Relaxed structures from a DFT study of these cases:
- an O vacancy with added H near the interface of amorphous Al2O3 on amorphous InGaZnO4
- an O vacancy near the interface of amorphous Al2O3 on amorphous InGaZnO4

They can include metastable forms and reference structures, such as a clean host or a free molecule. Learned potentials proposed many of the starting structures, and made any amorphous part.

A periodic cell (Al52Ga20HIn20O157Zn20, charge +1), relaxed in r2SCAN:
270
Lattice="11 0 0 0 11 0 0 0 25.6374" pbc="T T T"
O 7.562 9.477 0.219
O 0.276 9.905 0.228
Ga 8.3 3.743 0.302
In 2.57 3.949 0.489
Zn 6.93 0.251 0.668
Zn 3.538 0.541 0.667
O 5.703 7.188 0.671
In 9.401 9.086 1.048
Ga 5.688 5.297 1.071
O 8.961 5.322 1.089
In 3.573 7.51 1.074
O 1.387 7.709 1.132
O 5.822 3.218 1.167
In 10.938 6.135 1.155
O 3.834 5.381 1.325
O 3.079 2.199 1.645
O 9.081 2.659 1.607
Zn 10.99 2.893 1.63
O 3.331 9.819 1.597
O 0.398 0.963 1.731
Zn 1.453 9.636 1.833
O 0.92 4.482 2.184
O 5.82 0.285 2.357
O 9.64 7.539 2.538
O 8.782 10.592 2.469
Ga 5.776 2.117 2.57
O 6.386 5.554 2.863
Zn 8.439 5.812 2.94
Ga 10.357 0.303 3.078
O 4.274 7.705 3.097
Ga 2.835 2.027 3.439
Zn 8.84 2.881 3.5
O 0.396 9.733 3.501
In 4.252 9.889 3.49
O 1.046 6.724 3.75
O 7.138 2.102 3.832
O 4.587 2.689 3.902
Zn 4.972 4.698 3.957
Ga 1.337 4.881 3.979
Ga 10.722 7.99 3.976
In 7.354 10.923 4.126
O 2.902 0.377 4.197
O 1.622 3.019 4.348
O 9.349 4.553 4.256
Zn 2.864 7.136 4.3
In 6.012 7.329 4.283
O 10.089 1.466 4.484
O 5.997 9.399 4.485
O 3.205 5.199 4.59
O 7.906 6.904 4.995
Zn 1.577 10.204 5.052
O 2.947 8.857 5.151
Ga 5.75 2.443 5.493
O 6.165 4.265 5.53
O 8.731 10.059 5.476
Zn 0.131 2.939 5.633
O 10.628 8.144 5.781
O 0.858 4.905 5.935
In 8.267 5 5.949
O 6.633 0.929 5.983
O 5.055 6.857 6.143
In 2.813 4.073 6.41
In 9.733 0.542 6.47
O 4.192 2.373 6.62
In 8.624 8.238 6.569
Zn 0.284 6.555 6.721
O 0.779 10.756 6.742
In 3.887 8.342 6.943
O 9.748 2.625 7.036
Zn 2.79 0.95 7.081
O 1.533 2.498 7.136
O 4.159 10.449 7.34
Zn 5.658 5.408 7.351
O 9.386 6.324 7.372
O 1.724 7.716 7.621
In 6.375 10.859 7.715
O 7.432 4.424 7.79
O 7.043 8.84 7.831
Ga 0.785 9.316 7.912
O 4.02 4.535 8.093
O 8.457 0.431 8.177
In 8.088 2.56 8.532
Ga 4.446 2.716 8.57
O 6.092 1.878 8.73
In 0.238 3.019 8.708
O 10.121 9.103 8.726
Zn 8.529 5.552 8.992
O 4.196 8.366 9.056
O 3.318 1.216 9.168
Ga 3.891 10.275 9.249
O 5.971 6.133 9.263
O 1.965 9.804 9.346
O 9.471 3.852 9.618
Zn 2.279 7.698 9.572
O 10.923 1.192 9.675
In 6.298 8.173 9.678
O 5.7 10.418 9.872
O 1.647 3.856 9.97
In 9.355 10.933 10.044
Zn 1.62 0.515 10.146
Ga 9.986 7.946 10.218
Ga 4.699 5.281 10.256
O 8.348 7.052 10.258
O 4.543 3.418 10.409
O 0.541 7.046 10.435
O 8.103 1.553 10.618
Zn 6.146 1.316 10.689
O 3.204 6.403 10.703
Ga 2.863 2.957 11.106
In 1.314 5.396 11.448
O 9.742 9.384 11.423
In 9.306 2.961 11.62
O 2.175 1.392 11.738
Zn 7.57 6.148 11.905
O 5.873 8.414 11.928
O 3.395 9.345 11.875
O 5.388 5.871 12.008
Ga 4.188 7.48 11.973
O 10.792 4.261 12.295
O 5.316 1.205 12.395
O 7.981 4.379 12.403
O 2.715 4.177 12.469
Zn 5.056 10.31 12.452
O 10.159 1.303 12.772
Ga 0.992 1.274 13.118
O 8.331 7.573 13.216
Ga 9.749 8.849 13.215
Zn 4.274 4.756 13.276
Ga 2.233 9.048 13.325
O 3.145 7.303 13.47
O 0.478 8.139 13.58
Ga 6.671 8.195 13.685
O 1.478 10.702 13.91
Ga 5.837 1.92 14.038
O 7.683 2.16 14.033
Al 0.029 4.078 14.01
Al 7.786 3.98 14.111
O 6.455 9.974 14.055
O 5.804 3.892 14.188
O 0.946 2.616 14.35
O 0.995 5.487 14.375
O 9.459 9.944 14.652
In 9.345 1.115 14.788
O 9.489 3.838 14.857
Al 0.587 7.079 15.022
O 7.473 5.49 15.102
O 5.641 7.373 15.115
O 3.131 9.19 15.068
H 5.158 1.251 15.25
O 3.926 5.614 15.184
Al 3.673 7.46 15.264
Al 5.687 5.333 15.398
Al 1.99 10.414 15.646
Al 6.925 10.105 15.729
O 2.911 3.427 15.848
Al 2.181 5.074 15.8
O 10.039 7.324 15.866
Al 1.327 2.49 16.135
O 2.008 6.927 16.115
Al 8.457 6.515 16.232
O 7.862 8.502 16.206
O 8.037 0.26 16.349
O 2.217 0.987 16.3
Al 9.744 9.102 16.277
O 0.504 9.628 16.329
O 10.499 1.869 16.455
O 0.612 4.226 16.545
Al 9.792 3.567 16.726
O 5.561 9.675 16.739
O 5.57 4.382 16.948
Al 6.208 7.979 17.017
O 7.935 2.858 17.207
Al 3.969 3.68 17.209
O 8.969 5.114 17.247
O 4.189 7.645 17.301
O 6.962 6.414 17.42
Al 7.234 4.437 17.634
O 2.744 10.15 17.649
Al 7.824 1.215 17.817
O 2.766 5.043 17.776
Al 4.233 9.358 17.837
Al 1.006 9.575 18.038
Al 2.631 1.05 18.142
O 4.2 2.199 18.073
O 1.502 2.486 18.119
Al 2.741 6.838 18.142
O 10.088 9.101 18.363
Al 1.097 4.26 18.463
O 1.39 7.955 18.548
O 6.392 0.536 18.622
O 10.242 3.442 18.579
O 6.682 8.464 18.745
O 0.817 0.14 18.848
O 9.261 0.846 18.804
Al 10.85 1.762 18.751
O 0.163 5.733 18.818
Al 9.47 5.022 19.209
Al 7.271 6.815 19.236
Al 10.737 7.406 19.234
O 7.482 4.753 19.372
O 9.004 6.844 19.355
Al 5.092 1.539 19.5
O 4.528 9.354 19.622
Al 9.456 10.286 19.611
O 3.342 0.826 19.847
O 3.448 6.717 19.818
Al 6.349 9.966 19.797
O 1.866 4.214 20.239
O 5.95 6.382 20.359
O 0.441 1.856 20.5
O 6 2.803 20.465
O 7.976 10.146 20.484
Al 0.957 0.137 20.737
Al 4.819 7.746 20.684
Al 6.162 4.62 20.799
O 5.557 0.36 20.891
O 9.785 4.717 20.942
Al 2.933 5.458 20.948
O 2.074 9.727 20.854
O 0.119 7.47 20.961
O 10.429 10.289 21.047
Al 3.755 10.451 20.952
Al 1.309 3.016 21.428
O 6.168 8.781 21.447
O 4.354 4.566 21.591
Al 6.593 1.658 21.831
Al 0.061 5.78 21.802
Al 1.668 8.139 21.754
O 3.611 8.18 21.979
O 1.835 6.248 22.091
Al 7.569 9.605 22.125
O 8.264 2.333 22.248
O 7.195 4.853 22.308
Al 8.877 4.187 22.384
O 0.984 0.39 22.547
O 2.687 2.427 22.459
O 0.462 3.974 22.62
O 3.853 10.906 22.758
Al 4.12 3.376 22.896
Al 10.586 10.191 22.862
O 6.976 0.093 23.005
O 9.037 9.06 22.983
O 5.598 2.412 23.122
O 9.802 5.938 23.09
Al 2.452 0.837 23.294
O 0.741 8.795 23.262
O 5.018 6.4 23.635
Al 4.143 7.873 23.617
Al 6.581 5.744 23.718
Al 5.338 10.806 23.74
Al 9.276 7.451 23.767
Al 8.706 1.716 23.869
O 9.986 0.513 24.183
O 9.319 3.538 24.194
O 7.578 7.151 24.201
O 5.354 9.098 24.236
Al 0.108 3.934 24.313
O 4.037 3.471 24.67
O 2.827 8.037 24.756
O 2.141 0.54 24.961
Al 5.7 2.645 25.01
Al 1.042 8.377 25.007
O 6.693 4.595 25.103
O 5.191 0.801 25.222
O 7.498 1.953 25.175
O 0.994 5.149 25.207
O 10.254 7.658 25.239
Al 6.552 8.212 25.201
O 0.576 2.575 25.337
Al 0.432 0.739 25.489

A periodic cell (Al52Ga20HIn20O157Zn20, charge +1), relaxed in r2SCAN:
270
Lattice="11 0 0 0 11 0 0 0 25.6374" pbc="T T T"
O 7.582 9.476 0.215
O 0.285 9.906 0.239
Ga 8.31 3.749 0.311
In 2.583 3.939 0.498
Zn 6.96 0.246 0.699
Zn 3.558 0.531 0.676
O 5.707 7.185 0.661
Ga 5.699 5.295 1.073
O 8.972 5.33 1.088
In 3.579 7.506 1.087
O 1.396 7.711 1.137
In 9.415 9.083 1.053
O 5.851 3.219 1.176
In 10.954 6.135 1.163
O 3.845 5.375 1.327
O 3.087 2.19 1.649
O 9.091 2.664 1.613
Zn 10.997 2.889 1.644
O 3.336 9.814 1.607
O 0.403 0.961 1.742
Zn 1.458 9.635 1.85
O 0.933 4.476 2.185
O 5.819 0.285 2.362
O 9.638 7.541 2.538
O 8.774 10.602 2.458
Ga 5.779 2.117 2.58
O 6.386 5.555 2.865
Zn 8.438 5.816 2.94
Ga 10.349 0.303 3.083
O 4.269 7.695 3.105
Ga 2.825 2.021 3.445
Zn 8.839 2.88 3.508
O 0.384 9.73 3.503
In 4.245 9.881 3.507
O 1.034 6.716 3.74
O 7.14 2.1 3.839
O 4.577 2.685 3.901
Zn 4.957 4.699 3.951
Ga 1.324 4.872 3.985
Ga 10.715 7.984 3.982
In 7.345 10.926 4.134
O 2.89 0.368 4.196
O 9.342 4.559 4.252
Zn 2.854 7.123 4.303
In 6.008 7.324 4.29
O 1.606 3.006 4.356
O 10.083 1.466 4.487
O 5.998 9.392 4.48
O 3.188 5.187 4.593
O 7.9 6.904 5.003
Zn 1.567 10.196 5.056
O 2.93 8.843 5.154
Ga 5.71 2.443 5.506
O 6.14 4.261 5.524
O 8.73 10.063 5.475
Zn 0.12 2.937 5.658
O 10.619 8.139 5.786
O 0.838 4.904 5.928
In 8.259 4.994 5.947
O 6.578 0.916 5.974
O 5.026 6.844 6.13
In 2.785 4.071 6.423
In 9.723 0.55 6.475
O 4.148 2.371 6.622
In 8.616 8.244 6.582
Zn 0.253 6.54 6.73
O 0.773 10.754 6.747
O 9.722 2.628 7.039
In 3.86 8.315 6.955
Zn 2.746 0.938 7.089
O 1.498 2.517 7.173
Zn 5.639 5.388 7.328
O 4.125 10.413 7.341
O 9.364 6.316 7.379
O 1.698 7.691 7.624
In 6.317 10.854 7.71
O 7.41 4.41 7.771
O 7.015 8.845 7.819
Ga 0.763 9.3 7.907
O 3.995 4.531 8.106
O 8.411 0.429 8.155
In 8.053 2.552 8.525
Ga 4.383 2.699 8.592
O 6.046 1.885 8.723
O 10.083 9.075 8.69
In 0.212 3.063 8.757
Zn 8.492 5.53 8.993
O 3.276 1.177 9.122
O 4.163 8.335 9.072
O 5.931 6.119 9.218
Ga 3.837 10.232 9.259
O 1.912 9.778 9.356
O 9.409 3.834 9.629
Zn 2.195 7.607 9.57
O 10.867 1.203 9.673
In 6.282 8.148 9.653
O 5.649 10.419 9.869
O 1.607 3.964 9.986
In 9.311 10.913 10.004
Zn 1.586 0.535 10.095
Ga 4.621 5.276 10.183
O 8.291 7.048 10.234
Ga 9.937 7.927 10.2
O 4.464 3.411 10.423
O 0.457 6.983 10.449
O 8.034 1.505 10.615
Zn 6.077 1.291 10.659
O 3.159 6.384 10.706
Ga 2.761 3.046 11.154
O 9.681 9.383 11.373
In 9.278 2.838 11.622
In 1.133 5.388 11.647
O 2.144 1.413 11.682
O 3.386 9.36 11.827
O 5.406 5.903 11.928
Zn 7.533 6.14 11.892
Ga 4.175 7.505 11.881
O 5.862 8.45 11.908
O 10.966 3.713 12.284
O 5.248 1.199 12.399
O 8.089 4.4 12.386
Zn 5.044 10.294 12.437
O 2.694 4.22 12.552
O 10.09 1.103 12.802
Ga 0.934 1.254 13.036
Zn 4.255 4.918 13.243
O 8.322 7.615 13.183
Ga 9.72 8.924 13.179
Ga 2.239 9.071 13.285
O 3.191 7.288 13.408
O 0.473 8.288 13.514
Ga 6.66 8.22 13.647
O 0.484 5.657 13.739
Ga 5.831 2.052 13.892
O 1.562 10.74 13.871
O 7.645 2.159 14.017
Al 0.088 3.985 14.075
O 5.817 3.972 14.08
Al 7.838 3.989 14.071
O 6.459 9.998 14.07
O 0.988 2.482 14.357
O 9.419 9.934 14.686
In 9.364 1.139 14.816
O 9.482 3.669 14.844
Al 0.519 7.02 14.784
O 7.546 5.509 15.03
O 3.15 9.182 15.04
O 5.669 7.384 15.096
O 4.009 5.623 15.248
Al 3.63 7.44 15.198
H 5.104 1.646 15.302
Al 5.771 5.373 15.392
Al 2.02 10.431 15.593
Al 7.017 10.047 15.726
O 3.028 3.401 15.849
O 1.95 6.822 15.777
O 10.078 7.32 15.805
Al 1.408 2.49 16.102
O 0.665 4.261 16.096
Al 2.397 5.062 16.06
Al 8.49 6.533 16.184
O 7.9 8.446 16.24
O 8.039 0.287 16.337
O 2.306 0.986 16.292
Al 9.831 9.07 16.252
O 0.542 9.683 16.32
O 10.587 1.864 16.538
Al 4.513 2.881 16.522
Al 9.857 3.572 16.691
O 5.612 9.656 16.727
O 5.73 4.132 16.756
Al 6.2 7.94 16.987
O 9 5.119 17.193
O 8.049 2.824 17.256
O 4.149 7.645 17.314
O 6.887 6.325 17.355
Al 7.295 4.389 17.598
O 2.796 10.15 17.665
Al 7.902 1.184 17.841
O 2.565 5.215 17.834
Al 4.281 9.362 17.831
O 4.352 1.902 17.919
Al 1.065 9.591 18.018
Al 2.666 1.033 18.142
O 1.593 2.567 18.066
Al 2.808 6.881 18.311
O 10.149 9.106 18.364
O 10.364 3.501 18.515
O 1.42 7.958 18.518
Al 10.914 1.779 18.639
Al 1.203 4.296 18.641
O 6.498 0.481 18.657
O 6.672 8.4 18.725
O 0.902 0.18 18.808
O 9.338 0.839 18.811
O 0.169 5.738 18.864
Al 9.502 5.034 19.191
Al 7.266 6.757 19.202
Al 10.753 7.421 19.22
O 7.505 4.746 19.336
O 9.004 6.85 19.297
Al 5.158 1.479 19.489
O 4.565 9.354 19.63
Al 9.501 10.28 19.612
Al 6.397 9.917 19.794
O 3.379 0.877 19.872
O 3.489 6.729 19.935
O 1.909 4.23 20.341
O 0.489 1.893 20.436
O 6.026 2.781 20.448
O 5.975 6.358 20.369
O 8.026 10.089 20.475
Al 0.997 0.177 20.709
Al 4.872 7.746 20.737
Al 6.182 4.598 20.801
O 2.103 9.753 20.842
O 5.6 0.333 20.894
O 9.796 4.722 20.928
O 0.151 7.488 20.95
O 10.48 10.312 21.036
Al 3.788 10.467 20.955
Al 2.976 5.465 21.058
Al 1.314 2.99 21.475
O 6.217 8.762 21.458
O 4.397 4.55 21.634
Al 6.625 1.645 21.833
Al 0.073 5.796 21.794
Al 1.692 8.17 21.765
O 3.636 8.224 22.003
O 1.839 6.273 22.143
Al 7.611 9.599 22.13
O 8.293 2.329 22.25
O 7.218 4.839 22.308
Al 8.91 4.19 22.386
O 1.007 0.445 22.521
O 2.701 2.44 22.501
O 0.436 3.961 22.63
O 3.883 10.924 22.763
Al 4.154 3.353 22.922
Al 10.622 10.22 22.853
O 7.01 0.085 23.003
O 9.081 9.068 22.981
O 5.627 2.386 23.129
O 9.809 5.95 23.073
Al 2.474 0.836 23.305
O 0.782 8.839 23.266
O 5.041 6.421 23.604
Al 4.16 7.892 23.637
Al 6.598 5.746 23.711
Al 5.368 10.819 23.747
Al 9.292 7.457 23.768
Al 8.728 1.721 23.878
O 10.017 0.522 24.178
O 9.33 3.544 24.208
O 7.593 7.157 24.195
O 5.373 9.111 24.245
Al 0.119 3.928 24.331
O 4.07 3.463 24.688
O 2.841 8.037 24.769
O 2.154 0.523 24.966
Al 5.727 2.634 25.027
Al 1.057 8.387 25.013
O 6.705 4.599 25.101
O 5.213 0.799 25.236
O 7.519 1.947 25.182
O 1.01 5.146 25.213
O 10.278 7.659 25.232
Al 6.568 8.213 25.204
O 0.597 2.571 25.349
Al 0.449 0.737 25.505

A periodic cell (Al52Ga20HIn20O157Zn20, charge +2, net moment 1 μB), relaxed in r2SCAN:
270
Lattice="11 0 0 0 11 0 0 0 25.6374" pbc="T T T"
O 7.564 9.495 0.224
O 0.274 9.921 0.23
Ga 8.295 3.758 0.307
In 2.57 3.962 0.498
Zn 6.941 0.271 0.672
Zn 3.542 0.549 0.676
O 5.692 7.195 0.653
In 9.401 9.097 1.05
Ga 5.688 5.311 1.076
O 8.962 5.333 1.091
In 3.572 7.523 1.078
O 1.387 7.724 1.139
O 5.832 3.241 1.165
In 10.94 6.149 1.164
O 3.834 5.394 1.335
O 3.087 2.209 1.647
O 9.081 2.667 1.605
Zn 10.986 2.906 1.628
O 3.327 9.832 1.61
O 0.408 0.979 1.735
Zn 1.449 9.648 1.836
O 0.923 4.487 2.184
O 5.817 0.293 2.356
O 9.627 7.555 2.543
O 8.78 10.613 2.462
Ga 5.766 2.129 2.557
O 6.389 5.577 2.867
Zn 8.439 5.824 2.94
Ga 10.354 0.323 3.07
O 4.288 7.719 3.097
Ga 2.836 2.035 3.44
Zn 8.83 2.9 3.493
O 0.381 9.744 3.498
In 4.256 9.901 3.498
O 1.024 6.73 3.737
O 7.131 2.118 3.815
O 4.585 2.71 3.889
Zn 4.97 4.717 3.954
Ga 1.329 4.89 3.975
Ga 10.708 8.001 3.983
In 7.357 10.93 4.108
O 2.911 0.393 4.223
O 9.343 4.562 4.263
Zn 2.846 7.147 4.253
In 6.019 7.342 4.294
O 1.632 3.029 4.358
O 10.085 1.478 4.482
O 5.996 9.413 4.504
O 3.199 5.22 4.579
O 7.916 6.924 5.006
Zn 1.57 10.205 5.03
O 2.932 8.852 5.135
Ga 5.755 2.45 5.464
O 6.163 4.27 5.531
O 8.722 10.055 5.481
Zn 0.114 2.956 5.625
O 10.645 8.154 5.795
O 0.844 4.905 5.921
In 8.249 5.017 5.949
O 6.659 0.945 5.953
O 5.088 6.851 6.162
In 2.803 4.06 6.372
In 9.74 0.541 6.453
O 4.181 2.348 6.573
In 8.64 8.243 6.587
Zn 0.28 6.543 6.721
O 0.789 10.757 6.731
In 3.858 8.301 6.918
Zn 2.776 0.938 7.008
O 9.751 2.615 7.042
O 1.524 2.5 7.13
O 4.183 10.426 7.289
Zn 5.639 5.386 7.374
O 9.384 6.325 7.388
O 1.733 7.69 7.62
In 6.374 10.837 7.642
O 7.426 4.429 7.799
O 7.056 8.848 7.862
Ga 0.783 9.288 7.87
O 3.995 4.506 8.06
O 8.448 0.421 8.161
In 8.094 2.556 8.495
Ga 4.422 2.7 8.513
O 6.084 1.851 8.639
In 0.252 3.007 8.714
O 10.117 9.075 8.687
Zn 8.532 5.536 9.006
O 4.19 8.348 9.025
O 3.312 1.198 9.122
Ga 3.861 10.263 9.165
O 5.955 6.087 9.322
O 1.955 9.801 9.306
O 9.473 3.835 9.619
Zn 2.292 7.694 9.592
O 10.913 1.192 9.7
In 6.275 8.129 9.655
O 5.622 10.398 9.933
O 1.676 3.796 10.004
In 9.347 10.919 10.008
Zn 1.624 0.519 10.113
Ga 9.994 7.907 10.17
O 8.345 7.027 10.283
O 4.592 3.364 10.381
Ga 4.724 5.231 10.357
O 0.547 6.999 10.406
Zn 6.13 1.369 10.558
O 8.085 1.547 10.61
O 3.228 6.383 10.732
Ga 2.925 2.922 11.134
In 1.344 5.351 11.437
O 9.739 9.361 11.367
In 9.29 2.956 11.614
O 2.211 1.351 11.735
O 3.323 9.251 11.8
Zn 7.539 6.17 11.963
Ga 4.188 7.428 12.027
O 5.86 8.4 11.965
Zn 4.995 10.257 12.023
O 5.393 5.827 12.104
O 5.251 1.142 12.239
O 10.774 4.263 12.288
O 7.918 4.361 12.433
O 2.821 4.183 12.459
O 10.172 1.299 12.769
Ga 1.003 1.266 13.097
Ga 9.785 8.825 13.139
O 8.298 7.625 13.25
Ga 2.265 9.091 13.319
O 0.537 8.128 13.443
Zn 4.267 4.833 13.467
O 3.189 7.324 13.553
Ga 6.69 8.383 13.724
Ga 6.027 1.636 13.778
O 1.456 10.704 13.932
O 7.788 2.137 13.986
Al 0.049 4.062 13.994
O 6.411 10.169 14.022
Al 7.804 3.972 14.14
O 5.69 3.524 14.2
O 0.966 2.608 14.338
O 1.121 5.41 14.289
O 9.526 9.894 14.595
In 9.393 1.008 14.791
Al 0.708 7.022 14.823
O 9.495 3.944 14.862
H 5.439 3.478 15.142
O 7.355 5.467 15.088
O 3.151 9.264 15.071
O 5.724 7.629 15.216
O 4.098 5.702 15.288
Al 3.669 7.551 15.345
Al 6.362 10.778 15.647
O 10.184 7.204 15.653
Al 1.972 10.427 15.679
O 2.948 3.473 15.836
Al 2.188 5.102 15.831
Al 5.769 5.844 15.896
O 2.009 6.929 16.028
Al 1.342 2.506 16.123
Al 8.589 6.468 16.068
Al 9.828 8.97 16.127
O 7.898 0.271 16.281
O 2.237 1.009 16.305
O 8.163 8.262 16.31
O 10.495 1.882 16.41
O 0.493 9.63 16.367
O 0.615 4.243 16.526
Al 9.795 3.577 16.712
O 5.541 9.767 16.785
O 5.59 4.29 16.919
Al 6.537 8.254 16.99
O 7.969 2.821 17.181
O 8.892 5.132 17.214
Al 3.946 3.691 17.254
O 4.077 7.663 17.289
O 6.71 6.457 17.372
Al 7.24 4.346 17.647
O 2.738 10.153 17.66
Al 7.855 1.179 17.808
O 2.758 5.065 17.782
Al 4.208 9.319 17.87
O 4.191 2.192 18.076
O 1.498 2.515 18.108
Al 0.991 9.564 18.091
Al 2.603 1.038 18.17
Al 2.746 6.846 18.213
Al 1.075 4.278 18.478
O 10.167 9.079 18.502
O 6.404 0.568 18.623
O 10.218 3.452 18.558
O 1.397 7.931 18.559
O 6.785 8.544 18.739
O 0.855 0.178 18.847
O 9.293 0.807 18.765
Al 10.854 1.774 18.765
O 0.124 5.74 18.806
Al 9.448 5.037 19.231
Al 7.228 6.819 19.191
O 7.456 4.757 19.346
O 8.962 6.832 19.333
Al 10.713 7.418 19.256
Al 5.087 1.545 19.517
O 4.553 9.338 19.633
Al 9.46 10.274 19.652
Al 6.362 9.992 19.834
O 3.344 0.824 19.864
O 3.458 6.719 19.861
O 1.852 4.24 20.245
O 5.946 6.401 20.345
O 0.435 1.883 20.502
O 5.995 2.816 20.468
O 7.979 10.213 20.527
Al 4.827 7.753 20.73
Al 0.965 0.161 20.751
Al 6.144 4.635 20.811
O 2.058 9.73 20.839
O 5.559 0.369 20.894
O 9.776 4.718 20.95
Al 2.925 5.468 20.983
O 0.103 7.461 20.98
Al 3.747 10.436 20.972
O 10.435 10.328 21.077
Al 1.306 3.034 21.442
O 6.192 8.79 21.447
O 4.352 4.575 21.595
Al 6.596 1.669 21.841
Al 0.058 5.784 21.826
Al 1.652 8.155 21.767
O 3.611 8.238 21.99
O 1.836 6.274 22.116
Al 7.577 9.626 22.155
O 8.262 2.351 22.254
O 7.186 4.873 22.304
Al 8.865 4.205 22.398
O 2.688 2.451 22.462
O 1.001 0.417 22.552
O 0.468 4.002 22.628
O 3.857 10.928 22.765
Al 4.123 3.391 22.907
Al 10.593 10.221 22.884
O 6.97 0.112 23.019
O 9.046 9.079 22.999
O 5.598 2.427 23.126
O 9.786 5.946 23.098
Al 2.462 0.864 23.307
O 0.744 8.819 23.27
O 5.015 6.428 23.586
Al 4.139 7.901 23.629
Al 6.574 5.769 23.718
Al 9.273 7.465 23.776
Al 5.336 10.829 23.756
Al 8.71 1.736 23.876
O 9.994 0.535 24.186
O 9.321 3.552 24.197
O 7.572 7.173 24.2
O 5.354 9.12 24.243
Al 0.108 3.952 24.324
O 4.038 3.491 24.676
O 2.825 8.051 24.763
O 2.147 0.553 24.969
Al 5.702 2.665 25.013
Al 1.04 8.391 25.014
O 6.689 4.615 25.097
O 5.191 0.824 25.233
O 7.499 1.971 25.178
O 0.995 5.168 25.214
O 10.257 7.669 25.243
Al 6.553 8.233 25.207
O 0.583 2.591 25.339
Al 0.439 0.755 25.497
